Relaxed surfaces of NaSr2Nb2O7 (I4/mmm)

Miller indices refer to the conventional cell with roughly a = 4.0 Å, c = 20.6 Å. A slab's termination, or an adsorbate's site, needn't be the most stable one. Unless it was free, the lattice is the bulk crystal's, which may come from another functional.

A (001) slab (4 Na, 8 Nb, 28 O and 8 Sr atoms, net moment 2.2 μB), relaxed in r2SCAN:
48
Lattice="5.6506 0 0 0 5.6506 0 0 0 33.7118" pbc="T T F"
O 0.173 0.169 7.731
O 2.652 2.648 7.731
Sr 2.745 0.076 7.963
Sr 0.08 2.741 7.963
O 4.237 4.234 9.448
O 4.237 1.408 9.665
Nb 2.832 2.828 9.722
O 1.412 4.234 9.665
Nb 5.643 5.639 9.722
O 1.412 1.408 9.879
Na 0.001 2.82 11.74
O 2.968 2.964 11.697
O 5.507 5.503 11.697
Na 2.823 5.648 11.74
O 1.412 1.408 13.582
O 4.237 1.408 13.722
Nb 2.834 2.83 13.664
O 1.412 4.234 13.722
Nb 5.641 5.637 13.664
O 4.237 4.234 13.873
Sr 2.785 0.036 15.491
Sr 0.04 2.781 15.491
O 0.081 0.078 15.71
O 2.743 2.739 15.71
O 2.743 0.078 17.941
O 0.081 2.739 17.941
Sr 0.04 0.036 18.16
Sr 2.785 2.781 18.16
O 4.237 4.234 19.778
O 4.237 1.408 19.929
O 1.412 4.234 19.929
Nb 5.641 2.83 19.987
Nb 2.834 5.637 19.987
O 1.412 1.408 20.069
Na 2.823 2.82 21.911
Na 0.001 5.648 21.911
O 5.507 2.964 21.954
O 2.968 5.503 21.954
O 1.412 1.408 23.772
Nb 5.643 2.828 23.929
Nb 2.832 5.639 23.929
O 4.237 1.408 23.987
O 1.412 4.234 23.987
O 4.237 4.234 24.203
Sr 0.08 0.076 25.689
Sr 2.745 2.741 25.689
O 2.652 0.169 25.92
O 0.173 2.648 25.92

A (101) slab (6 Na, 12 Nb, 42 O and 12 Sr atoms, net moment 2.6 μB), relaxed in r2SCAN:
72
Lattice="7.9911 0 0 -1.9978 10.459 0 0 0 27.166" pbc="T T F"
O 1.987 2.433 8.146
O 6.006 2.43 8.145
Na 5.99 10.296 8.209
Sr 3.997 3.788 8.598
Sr 0 3.804 8.654
O 0.027 6.187 9.159
O 3.969 6.17 9.158
O 5.993 8.135 9.252
O 0.005 10.075 9.254
O 3.991 10.072 9.27
Nb 0.011 8.088 9.51
Nb 3.984 8.079 9.504
O 1.998 8.109 9.577
Nb 2.017 1.532 9.812
Nb 5.974 1.529 9.814
O 0 1.555 9.871
O 3.995 1.62 9.973
O 1.976 3.571 10.571
O 6.014 3.586 10.563
Sr 1.999 5.95 11.042
Sr 5.993 5.971 11.026
O -0.127 7.875 11.363
O 4.121 7.871 11.359
Na 2.009 9.689 11.713
O 1.949 1.149 11.849
O 6.041 1.154 11.848
Na 5.985 9.649 11.868
Sr -0.004 2.955 12.216
Sr 4 2.978 12.221
O -0.004 5.42 12.804
O 3.999 5.414 12.803
O 1.998 7.331 13.282
O 5.993 7.301 13.415
Nb -0.006 7.363 13.37
Nb 4.002 7.365 13.365
O 0 9.314 13.583
O 3.996 9.314 13.583
Nb 2.004 0.806 13.796
Nb 5.987 0.804 13.801
O 3.996 0.868 13.751
O 0 0.839 13.884
O 2.001 2.749 14.362
O 5.99 2.755 14.363
Sr 5.989 5.191 14.945
Sr 2.002 5.214 14.95
O 0.049 7.021 15.317
O 3.948 7.016 15.318
Na 2.006 8.98 15.298
Na 5.982 8.94 15.453
O 2.125 0.294 15.803
O 5.868 0.298 15.807
Sr -0.001 2.22 16.124
Sr 3.996 2.198 16.14
O 0.022 4.598 16.595
O 3.975 4.583 16.603
O 5.993 6.549 17.193
O 1.997 6.614 17.295
Nb -0.019 6.638 17.354
Nb 4.015 6.64 17.352
O 0 0.061 17.589
Nb 1.987 0.082 17.656
Nb 6.004 0.091 17.662
O 3.996 0.035 17.914
O -0.005 8.554 17.912
O 4 8.557 17.896
O 1.971 1.983 18.007
O 6.02 1.999 18.008
Sr 1.998 4.366 18.512
Sr 5.992 4.382 18.568
O 0.011 5.736 19.02
O 3.983 5.739 19.021
Na 2.001 8.333 18.957
